Relaxed structures from a DFT study of an adatom of Al on free-standing monolayer 2H-MoS2

They can include metastable forms and reference structures, such as a clean host or a free molecule. Learned potentials proposed many of the starting structures, and made any amorphous part.

A slab (AlMo36S72, charge +2, net moment 1 μB), relaxed in r2SCAN+rVV10:
109
Lattice="19.0338 0 0 -9.5169 16.4837 0 0 0 19" pbc="T T F"
S 3.174 1.832 7.249
S 6.343 1.834 7.219
S 9.518 1.834 7.205
S 12.692 1.835 7.218
S 15.862 1.832 7.249
S -1.591 4.562 7.241
S 1.591 4.562 7.241
S 4.761 4.575 7.219
S 7.932 4.579 7.203
S 11.103 4.579 7.204
S 14.274 4.576 7.219
S -3.174 7.321 7.212
S 0 7.312 7.217
S 3.175 7.321 7.211
S 6.348 7.324 7.205
S 9.517 7.325 7.204
S 12.687 7.325 7.206
S -4.764 10.074 7.212
S -1.589 10.072 7.207
S 1.589 10.072 7.207
S 4.764 10.074 7.211
S 7.935 10.073 7.219
S 11.1 10.073 7.22
S -6.361 12.825 7.241
S -3.184 12.827 7.218
S 0 12.824 7.206
S 3.185 12.828 7.217
S 6.362 12.824 7.24
S 9.518 12.818 7.249
S -4.77 15.58 7.241
S -1.589 15.572 7.211
S 1.59 15.572 7.211
S 4.772 15.58 7.24
S 0.001 1.828 7.284
S -7.934 15.569 7.284
S 7.935 15.57 7.284
Mo 0.001 0 8.829
Mo 3.188 0.021 8.823
Mo 6.353 0.005 8.78
Mo 9.517 0.004 8.765
Mo 12.682 0.005 8.779
Mo 15.847 0.02 8.822
Mo 1.613 2.751 8.822
Mo 4.772 2.755 8.791
Mo 7.936 2.751 8.766
Mo 11.099 2.751 8.765
Mo 14.263 2.755 8.79
Mo 17.423 2.751 8.823
Mo 0.001 5.489 8.789
Mo 3.181 5.499 8.78
Mo 6.352 5.496 8.766
Mo 9.518 5.494 8.76
Mo 12.684 5.496 8.766
Mo 15.854 5.499 8.78
Mo -1.587 8.24 8.767
Mo 1.589 8.24 8.766
Mo 4.762 8.24 8.765
Mo 7.933 8.235 8.766
Mo 11.102 8.235 8.766
Mo 14.272 8.24 8.766
Mo -3.175 10.989 8.767
Mo 0.001 10.989 8.761
Mo 3.175 10.988 8.766
Mo 6.346 10.98 8.779
Mo 9.517 10.973 8.791
Mo 12.689 10.98 8.781
Mo -4.763 13.739 8.789
Mo -1.586 13.739 8.767
Mo 1.587 13.739 8.766
Mo 4.764 13.739 8.788
Mo 7.941 13.712 8.822
Mo 11.093 13.712 8.822
S 6.368 1.838 10.336
S 9.518 1.834 10.323
S 12.667 1.838 10.335
S 4.777 4.595 10.336
S 7.938 4.582 10.322
S 11.097 4.582 10.322
S 14.258 4.595 10.336
S -3.177 7.336 10.327
S 0.001 7.334 10.329
S 3.178 7.336 10.327
S 6.348 7.324 10.323
S 9.517 7.318 10.322
S 12.687 7.324 10.323
S 7.925 10.05 10.336
S 11.109 10.05 10.336
S -4.752 10.064 10.327
S -1.584 10.074 10.32
S 1.585 10.074 10.32
S 4.753 10.064 10.326
S -3.165 12.817 10.329
S 0.001 12.819 10.32
S 3.166 12.817 10.328
S 6.328 12.791 10.35
S -1.575 15.567 10.327
S 1.576 15.567 10.326
S 4.726 15.567 10.349
S 0.001 1.882 10.397
S 3.215 1.855 10.37
S 15.82 1.856 10.369
S -1.602 4.608 10.35
S 1.603 4.608 10.35
S -6.327 12.792 10.35
S 9.517 12.773 10.37
S -7.886 15.541 10.396
S 7.887 15.541 10.396
S -4.725 15.567 10.35
Al -9.517 16.482 11.797

A slab (AlMo36S72, charge +2, net moment 1 μB), relaxed in r2SCAN+rVV10:
109
Lattice="19.0338 0 0 -9.5169 16.4837 0 0 0 19" pbc="T T F"
S 3.166 1.841 7.213
S 6.343 1.834 7.183
S 9.52 1.834 7.183
S 12.696 1.841 7.213
S -1.586 4.556 7.233
S 1.592 4.567 7.213
S 4.759 4.578 7.186
S 7.931 4.58 7.175
S 11.103 4.578 7.186
S 14.271 4.568 7.213
S -3.173 7.311 7.194
S 0.002 7.311 7.194
S 3.174 7.322 7.183
S 6.346 7.325 7.175
S 9.516 7.325 7.175
S 12.688 7.322 7.182
S -4.762 10.071 7.179
S -1.586 10.067 7.178
S 1.591 10.071 7.179
S 4.763 10.073 7.183
S 7.931 10.073 7.186
S 11.1 10.074 7.182
S -6.357 12.827 7.194
S -3.177 12.823 7.178
S 0.006 12.823 7.178
S 3.186 12.827 7.194
S 6.357 12.821 7.213
S 9.506 12.821 7.213
S -7.949 15.579 7.233
S -4.77 15.576 7.194
S -1.586 15.572 7.179
S 1.599 15.576 7.194
S 4.778 15.579 7.233
S 0.002 1.832 7.271
S 15.861 1.832 7.271
S 7.931 15.566 7.271
Mo 6.347 0.003 8.74
Mo 9.516 0.003 8.74
Mo 7.931 2.751 8.736
Mo 6.349 5.496 8.735
Mo 9.514 5.496 8.735
Mo -1.586 8.239 8.743
Mo 1.591 8.241 8.74
Mo 4.762 8.239 8.736
Mo 7.931 8.237 8.735
Mo 11.1 8.24 8.736
Mo 14.272 8.241 8.74
Mo -3.173 10.988 8.733
Mo 0.002 10.988 8.733
Mo 3.175 10.986 8.74
Mo 12.687 10.986 8.74
Mo -4.76 13.737 8.743
Mo -1.586 13.737 8.733
Mo 1.589 13.737 8.743
Mo 3.174 0.005 8.771
Mo 12.688 0.005 8.771
Mo -1.586 2.76 8.821
Mo 1.616 2.764 8.794
Mo 4.77 2.752 8.753
Mo 11.092 2.752 8.752
Mo 14.246 2.764 8.794
Mo 0.006 5.493 8.771
Mo 3.183 5.501 8.753
Mo 12.68 5.501 8.752
Mo 15.857 5.493 8.771
Mo 6.344 10.977 8.753
Mo 9.518 10.977 8.753
Mo 4.763 13.732 8.771
Mo 7.931 13.702 8.794
Mo 11.1 13.732 8.771
Mo -9.505 16.477 8.821
Mo 6.334 16.477 8.821
S 3.216 1.838 10.327
S 6.359 1.832 10.3
S 9.503 1.832 10.3
S 12.646 1.838 10.327
S -1.586 4.617 10.345
S 1.614 4.612 10.327
S 4.776 4.589 10.304
S 7.931 4.582 10.293
S 11.086 4.589 10.304
S 14.248 4.613 10.327
S -3.177 7.342 10.306
S 0.006 7.342 10.306
S 3.181 7.338 10.3
S 6.348 7.324 10.293
S 9.515 7.324 10.293
S 12.682 7.338 10.299
S -4.756 10.074 10.293
S -1.586 10.077 10.291
S 1.584 10.074 10.293
S 4.753 10.06 10.3
S 7.931 10.053 10.304
S 11.11 10.06 10.299
S -6.333 12.808 10.306
S -3.168 12.818 10.291
S -0.003 12.818 10.291
S 3.162 12.808 10.306
S 6.33 12.779 10.327
S 9.533 12.779 10.327
S -7.896 15.548 10.346
S 4.725 15.548 10.346
S -4.742 15.564 10.306
S -1.586 15.565 10.293
S 1.57 15.564 10.306
S 0.028 1.847 10.388
S 15.834 1.847 10.387
S 7.931 15.535 10.387
Al 17.448 0.915 11.825

A slab (AlMo36S72, net moment 1 μB), relaxed in r2SCAN+rVV10:
109
Lattice="19.0338 0 0 -9.5169 16.4837 0 0 0 19" pbc="T T F"
S 0 1.826 7.105
S 3.175 1.833 7.074
S 6.346 1.833 7.059
S 9.517 1.833 7.052
S 12.688 1.832 7.059
S 15.859 1.833 7.074
S -1.59 4.57 7.07
S 1.591 4.57 7.071
S 4.761 4.58 7.059
S 7.931 4.579 7.051
S 11.103 4.579 7.051
S 14.274 4.579 7.059
S -3.172 7.324 7.055
S 0.001 7.32 7.059
S 3.173 7.324 7.055
S 6.347 7.325 7.052
S 9.517 7.326 7.051
S 12.688 7.325 7.052
S -4.759 10.073 7.054
S -1.587 10.072 7.053
S 1.588 10.072 7.053
S 4.76 10.074 7.055
S 7.932 10.071 7.059
S 11.104 10.071 7.059
S -6.353 12.821 7.07
S -3.176 12.823 7.059
S 0.001 12.822 7.053
S 3.177 12.823 7.059
S 6.354 12.821 7.07
S 9.517 12.818 7.074
S -7.935 15.571 7.105
S -4.763 15.576 7.07
S -1.587 15.568 7.055
S 1.588 15.569 7.055
S 4.763 15.575 7.07
S 7.935 15.57 7.104
Mo 3.189 0.019 8.636
Mo 6.352 0.001 8.615
Mo 9.517 0.002 8.608
Mo 12.682 0.001 8.615
Mo 15.846 0.018 8.636
Mo 1.611 2.751 8.637
Mo 4.768 2.753 8.621
Mo 7.934 2.75 8.608
Mo 11.1 2.75 8.608
Mo 14.266 2.753 8.62
Mo 17.424 2.751 8.636
Mo -3.177 5.499 8.615
Mo 0 5.493 8.62
Mo 3.178 5.5 8.616
Mo 6.35 5.496 8.608
Mo 9.517 5.494 8.605
Mo 12.685 5.496 8.608
Mo -4.759 8.241 8.608
Mo -1.587 8.242 8.609
Mo 1.588 8.242 8.609
Mo 4.761 8.241 8.608
Mo 7.932 8.237 8.608
Mo 11.103 8.237 8.608
Mo -6.342 10.982 8.615
Mo -3.172 10.987 8.609
Mo 0.001 10.989 8.606
Mo 3.173 10.988 8.609
Mo 6.343 10.982 8.615
Mo 9.518 10.978 8.62
Mo -4.759 13.737 8.619
Mo -1.585 13.737 8.609
Mo 1.586 13.737 8.609
Mo 4.76 13.737 8.62
Mo 7.94 13.713 8.636
Mo 11.095 13.714 8.635
Mo -0.001 -0.001 8.66
S 3.201 1.848 10.193
S 6.359 1.835 10.168
S 9.517 1.834 10.163
S 12.675 1.835 10.168
S 15.834 1.848 10.192
S 0 1.871 10.203
S -1.596 4.595 10.176
S 1.597 4.595 10.176
S 4.77 4.59 10.169
S 7.935 4.58 10.162
S 11.1 4.58 10.162
S 14.265 4.589 10.168
S -3.174 7.332 10.165
S 0 7.332 10.165
S 3.175 7.332 10.165
S 6.348 7.325 10.163
S 9.517 7.322 10.162
S 12.687 7.324 10.162
S -4.754 10.068 10.165
S -1.585 10.073 10.162
S 1.586 10.073 10.162
S 4.755 10.069 10.165
S 7.928 10.059 10.168
S 11.108 10.059 10.168
S -6.335 12.803 10.175
S -3.167 12.817 10.164
S 0.001 12.82 10.162
S 3.168 12.817 10.165
S 6.336 12.803 10.176
S 9.518 12.788 10.192
S -7.895 15.548 10.201
S 7.895 15.547 10.203
S -4.738 15.569 10.176
S -1.58 15.566 10.165
S 1.58 15.566 10.165
S 4.739 15.568 10.176
Al 9.516 16.481 11.949

A slab (AlMo36S72, net moment 1 μB), relaxed in r2SCAN+rVV10:
109
Lattice="19.0338 0 0 -9.5169 16.4837 0 0 0 19" pbc="T T F"
S 0.001 1.826 7.102
S 3.176 1.833 7.072
S 6.347 1.833 7.059
S 9.518 1.833 7.052
S 12.688 1.833 7.059
S 15.859 1.833 7.072
S -1.589 4.571 7.07
S 1.591 4.571 7.069
S 4.761 4.58 7.059
S 7.932 4.579 7.051
S 11.103 4.579 7.051
S 14.274 4.58 7.059
S -3.172 7.325 7.055
S 0.001 7.32 7.059
S 3.173 7.325 7.055
S 6.347 7.325 7.052
S 9.518 7.325 7.051
S 12.689 7.325 7.052
S -4.759 10.074 7.055
S -1.587 10.072 7.053
S 1.588 10.072 7.053
S 4.76 10.074 7.055
S 7.931 10.071 7.059
S 11.104 10.071 7.059
S -6.353 12.821 7.069
S -3.176 12.823 7.059
S 0.001 12.822 7.053
S 3.177 12.823 7.059
S 6.354 12.821 7.069
S 9.518 12.816 7.071
S -7.936 15.57 7.102
S -4.763 15.575 7.069
S -1.587 15.568 7.055
S 1.588 15.568 7.055
S 4.765 15.575 7.07
S 7.937 15.57 7.103
Mo 3.188 0.019 8.634
Mo 6.352 0.001 8.614
Mo 9.518 0.001 8.608
Mo 12.683 0.001 8.614
Mo 15.847 0.02 8.635
Mo 7.935 2.75 8.608
Mo 11.1 2.75 8.608
Mo 1.611 2.751 8.635
Mo 4.768 2.752 8.62
Mo 14.267 2.753 8.62
Mo 17.424 2.751 8.635
Mo -3.176 5.5 8.615
Mo 0.001 5.493 8.619
Mo 3.177 5.5 8.615
Mo 6.35 5.496 8.608
Mo 9.518 5.494 8.605
Mo 12.686 5.496 8.608
Mo -4.759 8.241 8.608
Mo -1.586 8.242 8.609
Mo 1.588 8.242 8.609
Mo 4.76 8.241 8.608
Mo 7.932 8.237 8.608
Mo 11.103 8.237 8.608
Mo -6.342 10.983 8.615
Mo -3.172 10.988 8.609
Mo 0.001 10.989 8.607
Mo 3.173 10.988 8.609
Mo 6.343 10.982 8.615
Mo 9.518 10.978 8.62
Mo -4.759 13.737 8.619
Mo -1.584 13.737 8.609
Mo 1.586 13.737 8.609
Mo 4.76 13.737 8.619
Mo 7.941 13.712 8.635
Mo 11.094 13.712 8.634
Mo 0 0 8.657
S 3.2 1.847 10.191
S 6.359 1.835 10.168
S 9.518 1.834 10.162
S 12.676 1.835 10.168
S 15.835 1.847 10.191
S 0.001 1.869 10.201
S -1.596 4.594 10.175
S 1.597 4.594 10.175
S 4.769 4.589 10.168
S 7.934 4.58 10.162
S 11.101 4.58 10.162
S 14.266 4.589 10.168
S -3.173 7.332 10.165
S 0.001 7.331 10.165
S 3.175 7.332 10.165
S 6.347 7.324 10.162
S 9.518 7.322 10.162
S 12.688 7.324 10.163
S -4.754 10.069 10.165
S -1.585 10.073 10.162
S 1.586 10.073 10.162
S 4.755 10.069 10.165
S 7.927 10.059 10.168
S 11.108 10.059 10.168
S -6.335 12.804 10.175
S -3.167 12.817 10.165
S 0.001 12.82 10.162
S 3.168 12.818 10.165
S 6.337 12.804 10.175
S 9.518 12.788 10.192
S -7.898 15.549 10.2
S 7.898 15.548 10.201
S -4.739 15.569 10.175
S -1.58 15.567 10.165
S 1.581 15.567 10.165
S 4.74 15.569 10.175
Al 0.001 0.001 11.949

A slab (AlMo36S72, net moment 1 μB), relaxed in r2SCAN+rVV10:
109
Lattice="19.0338 0 0 -9.5169 16.4837 0 0 0 19" pbc="T T F"
S 3.175 1.832 7.032
S 6.345 1.832 7.021
S 9.516 1.83 7.022
S 12.687 1.833 7.032
S -1.586 4.569 7.048
S 1.588 4.58 7.033
S 4.759 4.578 7.021
S 7.931 4.578 7.017
S 11.102 4.58 7.023
S 14.27 4.576 7.034
S -3.173 7.321 7.031
S -0.001 7.321 7.029
S 3.173 7.325 7.021
S 6.345 7.326 7.017
S 9.516 7.325 7.018
S 12.689 7.326 7.022
S -4.76 10.072 7.023
S -1.587 10.07 7.023
S 1.585 10.073 7.022
S 4.757 10.072 7.022
S 7.932 10.071 7.023
S 11.103 10.072 7.022
S -6.349 12.822 7.03
S -3.175 12.821 7.023
S 0 12.82 7.024
S 3.176 12.821 7.03
S 6.346 12.817 7.032
S 9.513 12.816 7.034
S -7.938 15.572 7.048
S -4.763 15.568 7.029
S -1.586 15.566 7.022
S 1.589 15.57 7.03
S 4.763 15.57 7.048
S -0.001 1.83 7.063
S 15.863 1.833 7.068
S 7.933 15.567 7.068
Mo 0.014 -0.001 8.617
Mo 3.176 0 8.591
Mo 6.346 0 8.578
Mo 9.514 -0.002 8.578
Mo 12.683 0.005 8.592
Mo 4.765 2.749 8.58
Mo 7.931 2.749 8.574
Mo 11.097 2.749 8.581
Mo -1.579 2.759 8.617
Mo 1.606 2.758 8.59
Mo 14.25 2.758 8.593
Mo 0.002 5.497 8.592
Mo 3.178 5.498 8.58
Mo 6.346 5.495 8.573
Mo 9.514 5.496 8.574
Mo 12.683 5.5 8.582
Mo 15.856 5.494 8.593
Mo -1.586 8.242 8.581
Mo 1.587 8.242 8.578
Mo 4.761 8.24 8.574
Mo 7.931 8.238 8.574
Mo 11.101 8.24 8.575
Mo 14.273 8.242 8.579
Mo -3.173 10.988 8.577
Mo -0.001 10.988 8.577
Mo 3.17 10.986 8.578
Mo 6.344 10.981 8.581
Mo 9.519 10.98 8.582
Mo 12.689 10.986 8.579
Mo -4.758 13.736 8.581
Mo -1.587 13.735 8.577
Mo 1.585 13.735 8.581
Mo 4.761 13.727 8.592
Mo 7.928 13.708 8.594
Mo 11.1 13.731 8.593
Mo 6.332 16.476 8.615
S 3.195 1.836 10.141
S 6.351 1.833 10.131
S 9.508 1.831 10.131
S 12.665 1.836 10.145
S 1.602 4.594 10.141
S 4.766 4.583 10.132
S 7.93 4.58 10.128
S 11.094 4.584 10.133
S 14.257 4.592 10.144
S -3.176 7.333 10.137
S 0.002 7.333 10.137
S 3.178 7.33 10.131
S 6.346 7.324 10.128
S 9.514 7.324 10.129
S 12.685 7.331 10.133
S -4.759 10.072 10.132
S -1.586 10.074 10.132
S 1.585 10.073 10.132
S 4.755 10.065 10.132
S 7.931 10.061 10.133
S 11.105 10.066 10.133
S -6.339 12.813 10.136
S -3.171 12.819 10.132
S -0.003 12.818 10.132
S 3.167 12.812 10.136
S 6.338 12.797 10.145
S 9.52 12.797 10.144
S -4.751 15.566 10.137
S -1.587 15.566 10.132
S 1.577 15.567 10.137
S 0.021 1.843 10.172
S 15.842 1.845 10.166
S -1.585 4.599 10.157
S 7.933 15.543 10.166
S -7.912 15.557 10.157
S 4.738 15.555 10.155
Al 17.426 0.902 11.983

A slab (AlMo36S72, charge +1), relaxed in r2SCAN+rVV10:
109
Lattice="19.0338 0 0 -9.5169 16.4837 0 0 0 19" pbc="T T F"
S 3.174 1.832 7.035
S 6.346 1.833 7.023
S 9.518 1.832 7.018
S 12.689 1.833 7.022
S 15.861 1.833 7.035
S -1.589 4.57 7.032
S 1.59 4.57 7.032
S 4.761 4.578 7.022
S 7.932 4.578 7.017
S 11.103 4.579 7.018
S 14.273 4.579 7.023
S -3.173 7.324 7.021
S 0 7.319 7.024
S 3.173 7.324 7.02
S 6.346 7.325 7.018
S 9.517 7.324 7.018
S 12.688 7.325 7.019
S -4.761 10.073 7.022
S -1.588 10.073 7.021
S 1.587 10.073 7.02
S 4.761 10.073 7.02
S 7.932 10.071 7.023
S 11.101 10.071 7.023
S -6.354 12.822 7.033
S -3.178 12.824 7.025
S 0 12.822 7.02
S 3.178 12.824 7.023
S 6.354 12.822 7.031
S 9.517 12.818 7.036
S -4.765 15.574 7.032
S -1.587 15.569 7.021
S 1.588 15.569 7.02
S 4.766 15.575 7.032
S 0.001 1.823 7.061
S -7.939 15.571 7.061
S 7.939 15.572 7.061
Mo 0 0 8.623
Mo 3.181 0.014 8.599
Mo 6.348 0.002 8.581
Mo 9.517 0.001 8.576
Mo 12.686 0.003 8.581
Mo 15.854 0.014 8.598
Mo 1.604 2.748 8.598
Mo 7.934 2.748 8.576
Mo 11.101 2.749 8.576
Mo 17.432 2.749 8.599
Mo 4.767 2.751 8.585
Mo 14.268 2.752 8.585
Mo 0.001 5.49 8.585
Mo 3.177 5.496 8.581
Mo 6.348 5.495 8.576
Mo 9.517 5.494 8.574
Mo 12.686 5.495 8.576
Mo 15.857 5.496 8.581
Mo -1.587 8.24 8.577
Mo 1.587 8.24 8.577
Mo 4.76 8.241 8.575
Mo 7.931 8.238 8.576
Mo 11.102 8.238 8.577
Mo 14.274 8.241 8.577
Mo -3.174 10.989 8.578
Mo 0 10.989 8.576
Mo 3.174 10.989 8.577
Mo 6.346 10.984 8.581
Mo 9.517 10.979 8.586
Mo 12.688 10.984 8.582
Mo -4.763 13.738 8.585
Mo -1.587 13.737 8.577
Mo 1.587 13.738 8.577
Mo 4.763 13.738 8.584
Mo 7.939 13.721 8.598
Mo 11.095 13.721 8.599
S 6.356 1.835 10.138
S 9.518 1.832 10.132
S 12.679 1.835 10.137
S -1.594 4.592 10.143
S 1.595 4.591 10.143
S 4.768 4.586 10.137
S 7.934 4.579 10.132
S 11.101 4.58 10.132
S 14.267 4.586 10.138
S -3.175 7.329 10.135
S 0 7.328 10.134
S 3.175 7.329 10.134
S 6.346 7.324 10.132
S 9.516 7.322 10.132
S 12.688 7.325 10.133
S -4.757 10.069 10.135
S -1.586 10.073 10.133
S 1.586 10.073 10.132
S 4.757 10.069 10.133
S 7.928 10.061 10.137
S 11.104 10.061 10.138
S -6.338 12.806 10.144
S -3.171 12.82 10.135
S 0.001 12.82 10.132
S 3.171 12.82 10.134
S 6.338 12.806 10.143
S -4.743 15.568 10.143
S -1.582 15.568 10.134
S 1.583 15.568 10.134
S 4.744 15.568 10.142
S 3.197 1.845 10.156
S 15.838 1.846 10.156
S 0.001 1.863 10.171
S 9.517 12.792 10.157
S -7.904 15.552 10.17
S 7.904 15.552 10.17
Al -9.516 16.482 11.983

A slab (AlMo36S72, charge +1), relaxed in r2SCAN+rVV10:
109
Lattice="19.0338 0 0 -9.5169 16.4837 0 0 0 19" pbc="T T F"
S 0.001 1.832 7.013
S 3.174 1.836 6.986
S 6.346 1.832 6.979
S 9.517 1.831 6.98
S 12.689 1.835 6.987
S 15.863 1.832 7.014
S -1.586 4.569 6.998
S 1.591 4.578 6.987
S 4.761 4.58 6.98
S 7.931 4.579 6.977
S 11.101 4.579 6.98
S 14.271 4.578 6.987
S -3.173 7.321 6.985
S 0.001 7.321 6.985
S 3.174 7.326 6.98
S 6.345 7.325 6.978
S 9.516 7.325 6.977
S 12.688 7.326 6.979
S -4.759 10.072 6.98
S -1.585 10.071 6.982
S 1.587 10.073 6.981
S 4.759 10.073 6.98
S 7.931 10.07 6.98
S 11.102 10.071 6.979
S -6.348 12.822 6.984
S -3.173 12.821 6.982
S 0.003 12.822 6.982
S 3.178 12.823 6.986
S 6.348 12.818 6.987
S 9.514 12.816 6.987
S -7.938 15.572 6.998
S -4.762 15.57 6.984
S -1.585 15.568 6.981
S 1.591 15.571 6.986
S 4.768 15.572 7
S 7.932 15.568 7.013
Mo 3.173 0.004 8.546
Mo 6.346 0.002 8.537
Mo 9.517 0.001 8.538
Mo 12.69 0.005 8.547
Mo 4.765 2.75 8.539
Mo 7.931 2.749 8.535
Mo 11.098 2.749 8.54
Mo 1.604 2.757 8.548
Mo 14.259 2.757 8.549
Mo 0.005 5.493 8.546
Mo 3.178 5.498 8.539
Mo 6.347 5.495 8.535
Mo 9.515 5.495 8.535
Mo 12.684 5.498 8.539
Mo 15.857 5.493 8.546
Mo -1.586 8.24 8.539
Mo 1.588 8.241 8.538
Mo 4.76 8.241 8.536
Mo 7.931 8.239 8.535
Mo 11.101 8.24 8.535
Mo 14.273 8.241 8.537
Mo -3.173 10.988 8.537
Mo 0.001 10.989 8.538
Mo 3.174 10.988 8.538
Mo 6.345 10.983 8.54
Mo 9.517 10.982 8.539
Mo 12.688 10.987 8.537
Mo -4.76 13.736 8.539
Mo -1.586 13.737 8.537
Mo 1.589 13.737 8.54
Mo 4.763 13.733 8.548
Mo 7.932 13.717 8.548
Mo 11.101 13.733 8.546
Mo -1.584 2.755 8.568
Mo -9.509 16.48 8.567
Mo 6.341 16.48 8.568
S 0.018 1.841 10.123
S 3.191 1.837 10.101
S 6.35 1.833 10.094
S 9.512 1.833 10.094
S 12.671 1.838 10.102
S 15.847 1.843 10.121
S -1.586 4.596 10.112
S 1.601 4.591 10.102
S 4.766 4.583 10.094
S 7.931 4.58 10.092
S 11.096 4.582 10.094
S 14.26 4.592 10.102
S -3.176 7.33 10.096
S 0.003 7.33 10.096
S 3.177 7.33 10.094
S 6.346 7.325 10.092
S 9.515 7.324 10.092
S 12.685 7.33 10.094
S -4.759 10.073 10.093
S -1.586 10.074 10.094
S 1.587 10.073 10.094
S 4.758 10.068 10.094
S 7.931 10.064 10.095
S 11.104 10.067 10.094
S -6.342 12.815 10.096
S -3.172 12.82 10.093
S 0 12.82 10.094
S 3.171 12.816 10.097
S 6.342 12.801 10.102
S 9.522 12.801 10.101
S 7.934 15.548 10.122
S -7.915 15.559 10.111
S -4.753 15.568 10.096
S -1.586 15.568 10.093
S 1.582 15.569 10.097
S 4.746 15.56 10.112
Al 17.431 0.909 12.023

A slab (AlMo36S72, charge +1), relaxed in HSE06:
109
Lattice="18.902 0 0 -9.451 16.3696 0 0 0 19" pbc="T T F"
S 0 1.806 7.039
S 3.15 1.818 7.009
S 6.3 1.819 6.99
S 9.451 1.819 6.983
S 12.603 1.82 6.99
S 15.752 1.818 7.009
S -1.578 4.536 7.003
S 1.578 4.536 7.002
S 4.727 4.545 6.989
S 7.876 4.546 6.981
S 11.026 4.547 6.981
S 14.176 4.545 6.99
S -3.151 7.272 6.986
S 0 7.267 6.99
S 3.151 7.272 6.986
S 6.301 7.274 6.982
S 9.451 7.274 6.981
S 12.601 7.275 6.983
S -4.728 10.004 6.987
S -1.577 10.003 6.984
S 1.577 10.003 6.984
S 4.728 10.004 6.986
S 7.877 10.003 6.99
S 11.025 10.003 6.99
S -6.311 12.734 7.003
S -3.157 12.736 6.991
S 0 12.734 6.984
S 3.157 12.736 6.99
S 6.311 12.735 7.003
S 9.452 12.732 7.009
S -7.886 15.465 7.04
S -4.733 15.467 7.004
S -1.577 15.462 6.987
S 1.578 15.462 6.987
S 4.734 15.467 7.003
S 7.885 15.465 7.039
Mo 6.305 0.002 8.541
Mo 9.451 0.001 8.533
Mo 12.598 0.002 8.541
Mo 4.734 2.733 8.547
Mo 7.879 2.73 8.532
Mo 11.024 2.73 8.533
Mo 14.168 2.733 8.547
Mo 0 5.453 8.546
Mo 3.155 5.458 8.54
Mo 6.304 5.457 8.532
Mo 9.451 5.456 8.529
Mo 12.598 5.458 8.533
Mo 15.747 5.459 8.541
Mo -1.576 8.183 8.533
Mo 1.576 8.183 8.533
Mo 4.727 8.184 8.532
Mo 7.876 8.181 8.532
Mo 11.026 8.181 8.533
Mo 14.175 8.184 8.533
Mo -3.152 10.912 8.534
Mo 0 10.913 8.531
Mo 3.152 10.912 8.534
Mo 6.301 10.908 8.541
Mo 9.451 10.903 8.547
Mo 12.601 10.907 8.541
Mo -4.728 13.642 8.547
Mo -1.575 13.642 8.534
Mo 1.576 13.642 8.534
Mo 4.729 13.643 8.547
Mo 0 -0.001 8.596
Mo 3.16 0.013 8.566
Mo 15.742 0.012 8.566
Mo 1.592 2.73 8.565
Mo 17.311 2.73 8.565
Mo 7.882 13.626 8.566
Mo 11.02 13.626 8.566
S 3.177 1.835 10.112
S 6.315 1.823 10.088
S 9.451 1.82 10.081
S 12.588 1.823 10.089
S 15.725 1.834 10.112
S 0 1.853 10.128
S 7.88 4.549 10.079
S 11.023 4.549 10.08
S -1.584 4.564 10.098
S 1.585 4.564 10.097
S 4.736 4.557 10.088
S 14.166 4.557 10.088
S -3.153 7.281 10.083
S 0 7.28 10.084
S 3.153 7.28 10.083
S 6.302 7.274 10.08
S 9.451 7.27 10.08
S 12.6 7.274 10.081
S -4.722 9.998 10.084
S -1.574 10.003 10.08
S 1.575 10.003 10.08
S 4.722 9.998 10.083
S 7.872 9.989 10.088
S 11.029 9.989 10.089
S -6.29 12.714 10.099
S -3.146 12.729 10.085
S 0 12.731 10.08
S 3.146 12.729 10.085
S 6.291 12.715 10.098
S 9.451 12.7 10.112
S -7.846 15.442 10.129
S 7.845 15.442 10.129
S -4.706 15.46 10.098
S -1.569 15.459 10.084
S 1.569 15.459 10.084
S 4.706 15.459 10.098
Al 0.001 0.002 12.019
